Relaxed structures from a DFT study of an O vacancy near the interface of amorphous HfO2 on amorphous InGaZnO4

They can include metastable forms and reference structures, such as a clean host or a free molecule. Learned potentials proposed many of the starting structures, and made any amorphous part.

A reaction's end (Ga20H2Hf40In20O159Zn20, charge +2), relaxed in HSE06:
261
Lattice="11 0 0 0 11 0 0 0 26.3517" pbc="T T T"
O 8.054 1.108 0.051
O 6.164 8.466 0.127
In 1.754 9.352 0.318
O 5.231 0.164 0.54
O 4.396 5.842 0.487
Ga 0.859 4.359 0.719
O 3.498 8.36 0.736
O 10.365 5.611 0.8
In 9.693 2.104 1
Zn 5.232 2.106 1.076
O 0.214 7.978 1.126
O 7.732 9.857 1.501
O 7.217 5.45 1.633
Zn 6.988 7.497 1.625
In 9.73 9.531 1.907
In 4.882 9.651 1.891
O 0.749 10.323 1.891
In 1.904 1.066 1.968
O 0.743 2.856 1.986
O 1.842 5.415 1.962
Zn 7.308 0.658 2.06
Ga 9.027 5.53 2.184
O 3.639 2.196 2.253
In 3.643 6.67 2.288
O 8.791 7.475 2.327
O 6.632 2.457 2.433
Ga 0.669 6.805 2.491
O 9.245 3.697 2.632
O 9.268 0.892 2.716
O 5.386 7.811 2.794
Zn 2.953 3.838 2.901
Zn 6.216 4.28 2.895
O 3.205 10.489 2.868
O 1.986 7.88 3.129
O 5.871 10.897 3.423
O 4.513 4.949 3.463
O 10.461 5.952 3.608
Ga 1.612 9.668 3.604
Zn 4.247 0.979 3.752
In 0.089 3.876 3.807
Zn 8.145 2.518 3.909
O 10.316 9.3 3.956
O 1.174 0.679 4.11
O 7.623 6.027 4.548
In 9.094 7.615 4.528
In 10.145 0.392 4.62
O 1.978 4.103 4.566
In 5.797 7.258 4.771
O 3.688 6.933 4.92
Ga 6.814 10.429 4.904
O 7.28 8.703 5.006
O 6.74 3.329 5.082
O 10.124 2.707 5.191
O 8.128 0.723 5.285
O 3.697 1.766 5.408
O 2.047 9.524 5.434
In 3.62 4.927 5.523
Ga 7.201 4.877 5.923
In 1.968 0.698 6.088
Zn 5.368 2.242 6.086
Ga 2.972 8.102 6.105
O 5.589 5.702 6.328
O 5.91 0.13 6.375
O 9.848 7.526 6.48
O 10.899 10.758 6.49
O 4.684 8.569 6.762
Zn 0.318 8.818 6.759
Ga 10.525 3.107 6.947
Ga 7.62 1.033 7.125
O 1.755 7.483 7.307
O 10.966 4.815 7.45
O 3.233 4.594 7.521
O 8.225 4.962 7.453
Ga 4.774 10.236 7.527
O 0.899 1.976 7.555
Ga 9.662 6.144 7.627
O 6.347 2.307 7.748
Zn 5.452 7.049 7.747
O 3.038 10.818 7.727
O 9.084 2.225 7.769
Zn 1.656 5.676 7.993
O 8.311 10.632 8.098
In 10.272 0.405 8.376
O 7.05 7.383 8.756
O 0.462 9.556 8.825
In 7.694 3.505 8.941
Zn 1.865 2.323 9.148
O 5.589 10.517 9.145
Ga 4.106 4.615 9.204
Ga 2.216 10.085 9.241
O 4.389 6.511 9.281
In 7.409 9.287 9.349
O 10.062 6.745 9.377
Zn 5.347 1.543 9.519
O 3.754 2.813 9.588
O 5.961 4.53 10.007
O 2.224 5.568 10.005
O 3.483 8.984 9.958
Ga 10.734 8.406 10.085
O 1.994 0.553 10.278
O 10.023 0.903 10.318
O 7.089 1.996 10.289
In 6.149 6.651 10.547
Ga 2.999 7.253 10.54
O 9.103 9.061 10.649
O 8.81 4.088 10.651
Ga 9.398 5.818 10.835
O 1.123 2.906 10.869
Ga 4.733 10.025 11.028
O 1.231 8.007 11.089
O 6.254 8.836 11.171
In 8.328 0.783 11.385
O 4.802 0.864 11.363
Ga 1.477 4.595 11.409
Zn 0.5 0.562 11.567
In 3.103 2.004 11.614
Zn 6.594 3.398 11.688
O 7.938 6.543 11.698
O 10.828 5.333 11.906
O 4.376 6.778 11.922
O 3.106 4.062 12.221
In 9.658 3.384 12.484
In 8.383 8.497 12.594
O 0.037 9.975 12.615
O 3.977 9.573 12.669
O 7.689 2.212 12.886
Ga 4.251 5.235 12.941
O 10.324 1.51 13
Ga 0.848 8.377 12.974
O 7.912 10.552 12.97
O 2.112 1.157 13.242
O 5.978 4.547 13.177
Zn 5.275 8.293 13.198
O 1.805 6.727 13.371
O 10.164 7.558 13.415
O 0.543 3.852 13.752
Zn 7.39 5.926 13.755
O 8.992 4.784 13.912
Zn 9.861 10.73 13.924
O 6.988 7.818 14.032
Zn 2.993 10.512 13.952
Hf 0.012 5.793 14.128
Hf 6.98 1.038 14.48
Hf 0.756 2.033 14.465
H 5.111 2.153 14.563
O 1.736 8.897 14.71
O 4.102 5.401 14.771
Hf 2.879 7.136 15.13
O 4.604 8.127 15.072
O 8.455 0.055 15.397
O 0.234 0.182 15.479
Hf 5.479 3.994 15.459
O 7.226 2.707 15.583
O 5.798 10.707 15.59
O 10.019 2.479 15.666
O 1.52 5.753 15.661
O 2.974 0.055 15.811
H 2.578 1.503 15.916
O 2.157 2.436 15.93
O 10.059 5.797 15.943
Hf 8.838 4.117 15.957
O 6.975 5.273 15.955
Hf 6.092 8.631 16.288
Hf 1.389 9.737 16.674
Hf 9.67 0.797 16.752
O 7.877 8.006 16.862
O 2.549 7.919 17.047
Hf 4.524 0.285 17.139
O 4.567 3.705 17.142
O 10.906 8.158 17.111
Hf 0.548 6.182 17.345
O 0.331 4.043 17.493
O 5.423 7.222 17.631
Hf 2.252 3.358 17.769
O 8.679 4.542 17.854
O 10.819 10.549 17.89
Hf 7.138 6.058 17.978
O 5.193 9.622 17.96
O 6.085 1.239 18.116
Hf 9.261 8.705 18.188
O 2.701 10.325 18.181
O 3.621 1.809 18.319
O 9.534 1.895 18.397
O 2.273 5.3 18.436
O 8.347 10.533 18.462
Hf 3.679 8.274 18.814
O 1.317 2.162 19.057
Hf 5.387 3.012 19.091
O 6.201 4.824 19.103
Hf 10.275 3.659 19.201
O 8.359 7.139 19.216
O 10.798 6.031 19.272
O 1.704 7.963 19.626
Hf 10.023 0.367 19.755
Hf 6.704 0.368 19.911
Hf 2.781 0.697 19.862
O 10.059 9.065 20.038
O 3.91 6.725 20.119
O 7.067 2.384 20.233
Hf 1.732 5.982 20.295
O 8.911 4.584 20.398
O 3.615 9.7 20.44
O 4.819 1.191 20.459
O 0.906 10.981 20.584
O 0.74 4.185 20.741
O 10.107 2.149 20.776
O 4.42 3.745 20.75
Hf 9.444 6.463 20.879
O 8.434 0.159 20.996
Hf 0.808 9.033 21.131
O 6.277 9.897 21.401
O 2.538 1.921 21.521
Hf 7.766 3.592 21.74
Hf 4.619 5.611 21.711
O 0.29 7.011 21.712
Hf 0.693 2.491 21.904
O 8.198 7.73 21.87
O 6.592 5.212 22.091
O 2.569 5.83 22.135
Hf 4.41 9.319 22.29
Hf 4.363 2.307 22.389
Hf 8.142 9.668 22.385
O 2.297 8.683 22.53
O 10.278 9.508 22.626
O 8.969 5.426 22.743
O 5.21 7.411 22.694
O 4.267 0.229 22.898
O 6.392 2.461 22.913
O 8.986 2.821 23.192
O 4.25 4.23 23.258
O 0.709 0.896 23.469
Hf 7.293 6.701 23.454
Hf 1.648 7.001 23.482
O 0.612 3.504 23.605
O 8.65 0.067 24.001
O 7.286 8.757 24.041
Hf 9.787 4.426 24.344
O 3.384 2.077 24.361
Hf 10.565 10.459 24.404
Hf 7.598 1.92 24.499
O 0.168 6.072 24.549
O 4.131 9.265 24.525
O 6.245 0.371 24.659
O 3.073 6.411 24.702
O 5.902 5.968 24.836
O 0.747 8.674 24.913
Hf 4.241 0.247 24.973
Hf 1.314 2.063 25.038
O 8.59 6.392 25.087
Hf 4 4.436 25.242
O 8.192 3.687 25.395
Hf 4.645 7.489 25.485
Hf 10.211 7.301 25.816
Hf 7.402 10.028 25.775
O 5.487 3.276 25.935
O 10.741 3.3 25.934
O 9.385 9.251 25.851
O 10.935 0.778 25.961
O 2.277 3.74 26.035
O 2.473 0.369 26.168
Zn 6.834 4.81 26.194

A reaction's end (Ga20H2Hf40In20O159Zn20, charge +2), relaxed in HSE06:
261
Lattice="11 0 0 0 11 0 0 0 26.3517" pbc="T T T"
O 8.05 1.114 0.058
O 6.16 8.474 0.133
In 1.752 9.362 0.32
O 5.232 0.168 0.545
O 4.392 5.847 0.493
Ga 0.854 4.369 0.727
O 3.492 8.365 0.743
O 10.36 5.618 0.8
In 9.687 2.112 1.007
Zn 5.234 2.111 1.079
O 0.212 7.985 1.131
O 7.729 9.86 1.507
O 7.214 5.457 1.641
Zn 6.989 7.505 1.626
In 9.728 9.538 1.911
In 4.879 9.655 1.895
O 0.748 10.328 1.896
In 1.901 1.071 1.975
O 0.744 2.863 1.993
O 1.839 5.422 1.968
Zn 7.305 0.659 2.067
Ga 9.024 5.536 2.187
O 3.639 2.199 2.255
In 3.641 6.674 2.295
O 8.791 7.481 2.331
O 6.632 2.458 2.436
Ga 0.666 6.813 2.497
O 9.243 3.701 2.635
O 9.267 0.895 2.721
O 5.386 7.814 2.796
Zn 2.947 3.841 2.898
Zn 6.218 4.281 2.9
O 3.204 10.494 2.873
O 1.984 7.883 3.137
O 5.87 10.898 3.428
O 4.512 4.946 3.462
O 10.459 5.956 3.611
Ga 1.61 9.672 3.607
Zn 4.249 0.984 3.754
In 0.088 3.881 3.812
Zn 8.146 2.519 3.913
O 10.317 9.302 3.959
O 1.173 0.679 4.114
In 9.095 7.617 4.532
In 10.144 0.393 4.622
O 1.977 4.104 4.567
O 7.629 6.024 4.553
In 5.802 7.253 4.767
O 3.692 6.927 4.917
Ga 6.811 10.427 4.908
O 7.28 8.701 5.009
O 6.74 3.328 5.084
O 10.122 2.705 5.191
O 8.127 0.72 5.287
O 3.698 1.768 5.41
O 2.043 9.519 5.438
In 3.627 4.919 5.518
Ga 7.205 4.872 5.928
In 1.97 0.697 6.087
Zn 5.367 2.243 6.093
Ga 2.973 8.096 6.1
O 5.592 5.698 6.323
O 5.909 0.131 6.378
O 9.851 7.522 6.483
O 10.899 10.753 6.488
O 4.682 8.574 6.756
Zn 0.325 8.811 6.753
Ga 10.526 3.1 6.947
Ga 7.62 1.034 7.126
O 1.762 7.468 7.303
O 10.971 4.808 7.442
O 3.242 4.569 7.514
O 8.229 4.952 7.459
Ga 4.769 10.238 7.526
O 0.902 1.97 7.551
Ga 9.665 6.135 7.625
O 6.353 2.308 7.75
Zn 5.457 7.054 7.729
O 3.033 10.82 7.73
O 9.089 2.219 7.772
Zn 1.667 5.657 7.977
O 8.311 10.633 8.098
In 10.275 0.395 8.371
O 7.058 7.384 8.733
O 0.464 9.543 8.817
In 7.702 3.492 8.951
Zn 1.876 2.308 9.138
O 5.582 10.52 9.145
Ga 4.113 4.601 9.199
Ga 2.215 10.07 9.239
O 4.402 6.499 9.257
In 7.409 9.284 9.34
O 10.066 6.716 9.378
Zn 5.35 1.533 9.534
O 3.764 2.796 9.589
O 3.492 8.97 9.936
O 5.972 4.517 10.016
O 2.256 5.534 9.992
Ga 10.738 8.383 10.07
O 2.002 0.534 10.286
O 10.043 0.897 10.312
O 7.093 1.972 10.289
In 6.161 6.644 10.52
Ga 3.015 7.236 10.514
O 9.112 9.054 10.633
O 8.82 4.039 10.68
Ga 9.419 5.767 10.833
O 1.137 2.89 10.86
Ga 4.735 10.01 11.019
O 1.244 7.965 11.053
O 6.263 8.83 11.15
O 4.806 0.847 11.394
In 8.352 0.765 11.371
Ga 1.493 4.58 11.4
Zn 0.509 0.569 11.578
In 3.096 1.987 11.604
Zn 6.639 3.382 11.703
O 7.952 6.518 11.662
O 10.851 5.309 11.902
O 4.395 6.759 11.893
O 3.099 4.04 12.242
In 9.711 3.322 12.518
In 8.421 8.475 12.576
O 3.965 9.519 12.643
O 0.073 9.929 12.573
O 7.73 2.171 12.877
Ga 4.236 5.239 12.928
Ga 0.868 8.324 12.939
O 10.397 1.466 13.034
O 7.942 10.522 12.96
O 5.945 4.5 13.201
Zn 5.293 8.276 13.193
O 2.175 1.173 13.291
O 1.83 6.688 13.345
O 10.178 7.521 13.388
Zn 7.408 5.905 13.648
O 0.509 3.818 13.773
O 8.966 4.754 13.894
Zn 2.996 10.471 13.927
Zn 10.012 10.715 13.942
O 7.009 7.78 13.971
Hf 0.027 5.762 14.118
Hf 7.144 0.885 14.47
H 4.431 2.392 14.483
Hf 0.89 2.038 14.594
O 1.693 8.86 14.685
O 4.093 5.467 14.753
H 3.801 2.525 14.917
Hf 2.871 7.18 15.13
O 4.632 8.139 15.075
O 6.972 2.69 15.436
O 8.547 10.937 15.415
O 0.279 0.204 15.522
Hf 5.481 4.161 15.52
O 5.779 10.83 15.528
O 9.928 2.443 15.671
O 1.501 5.809 15.66
O 3.008 10.86 15.795
O 2.196 2.675 15.904
Hf 8.807 4.109 15.936
O 10.033 5.742 15.924
O 6.979 5.333 15.996
Hf 6.066 8.649 16.346
Hf 1.432 9.747 16.677
Hf 9.697 0.766 16.808
O 7.861 8.031 16.886
O 2.593 7.973 17.049
Hf 4.434 0.336 17.125
O 10.899 8.138 17.106
O 4.592 3.787 17.193
Hf 0.504 6.152 17.346
O 0.289 4.044 17.518
Hf 2.245 3.364 17.731
O 5.427 7.244 17.666
O 8.64 4.523 17.843
O 5.171 9.672 17.928
O 10.867 10.542 17.922
Hf 7.153 6.074 18.03
O 6.071 1.258 18.125
Hf 9.285 8.71 18.192
O 2.706 10.385 18.208
O 3.628 1.857 18.337
O 9.528 1.893 18.421
O 2.238 5.332 18.407
O 8.392 10.554 18.413
Hf 3.674 8.303 18.838
O 1.295 2.125 19.037
Hf 5.385 3.041 19.105
Hf 10.265 3.654 19.22
O 6.206 4.864 19.169
O 8.369 7.158 19.237
O 10.788 6.057 19.288
O 1.706 7.988 19.634
Hf 10.038 0.371 19.779
Hf 6.682 0.404 19.909
Hf 2.757 0.742 19.869
O 10.061 9.086 20.049
O 3.899 6.73 20.113
O 7.067 2.405 20.244
Hf 1.73 5.994 20.28
O 8.903 4.6 20.402
O 3.624 9.71 20.449
O 4.815 1.216 20.474
O 0.912 10.994 20.623
O 0.741 4.189 20.732
O 10.101 2.155 20.802
O 4.412 3.76 20.763
Hf 9.448 6.474 20.902
O 8.423 0.159 20.977
Hf 0.809 9.044 21.148
O 6.269 9.916 21.408
O 2.53 1.954 21.537
Hf 4.616 5.624 21.71
O 0.292 7.023 21.722
Hf 7.763 3.612 21.755
Hf 0.686 2.512 21.926
O 8.197 7.745 21.88
O 6.588 5.226 22.111
O 2.566 5.838 22.128
Hf 4.41 9.336 22.298
Hf 4.359 2.324 22.4
Hf 8.133 9.686 22.387
O 2.298 8.69 22.541
O 10.272 9.525 22.633
O 5.206 7.425 22.695
O 8.968 5.436 22.752
O 4.256 0.246 22.908
O 6.39 2.476 22.922
O 8.981 2.839 23.209
O 4.248 4.248 23.265
O 0.703 0.914 23.483
Hf 7.287 6.717 23.463
Hf 1.65 7.002 23.482
O 0.609 3.527 23.621
O 8.643 0.084 24.002
O 7.277 8.774 24.045
O 3.382 2.096 24.374
Hf 9.781 4.442 24.363
Hf 10.557 10.473 24.412
Hf 7.591 1.936 24.511
O 4.129 9.278 24.536
O 0.166 6.086 24.555
O 6.239 0.385 24.664
O 3.072 6.415 24.706
O 5.9 5.983 24.846
O 0.741 8.689 24.918
Hf 4.237 0.26 24.98
Hf 1.311 2.074 25.052
O 8.588 6.405 25.093
Hf 3.996 4.442 25.248
O 8.19 3.698 25.415
Hf 4.638 7.497 25.493
Hf 10.209 7.316 25.82
Hf 7.393 10.04 25.78
O 5.488 3.282 25.937
O 10.738 3.307 25.944
O 9.379 9.264 25.855
O 10.932 0.787 25.973
O 2.273 3.751 26.046
O 2.469 0.382 26.175
Zn 6.826 4.822 26.203
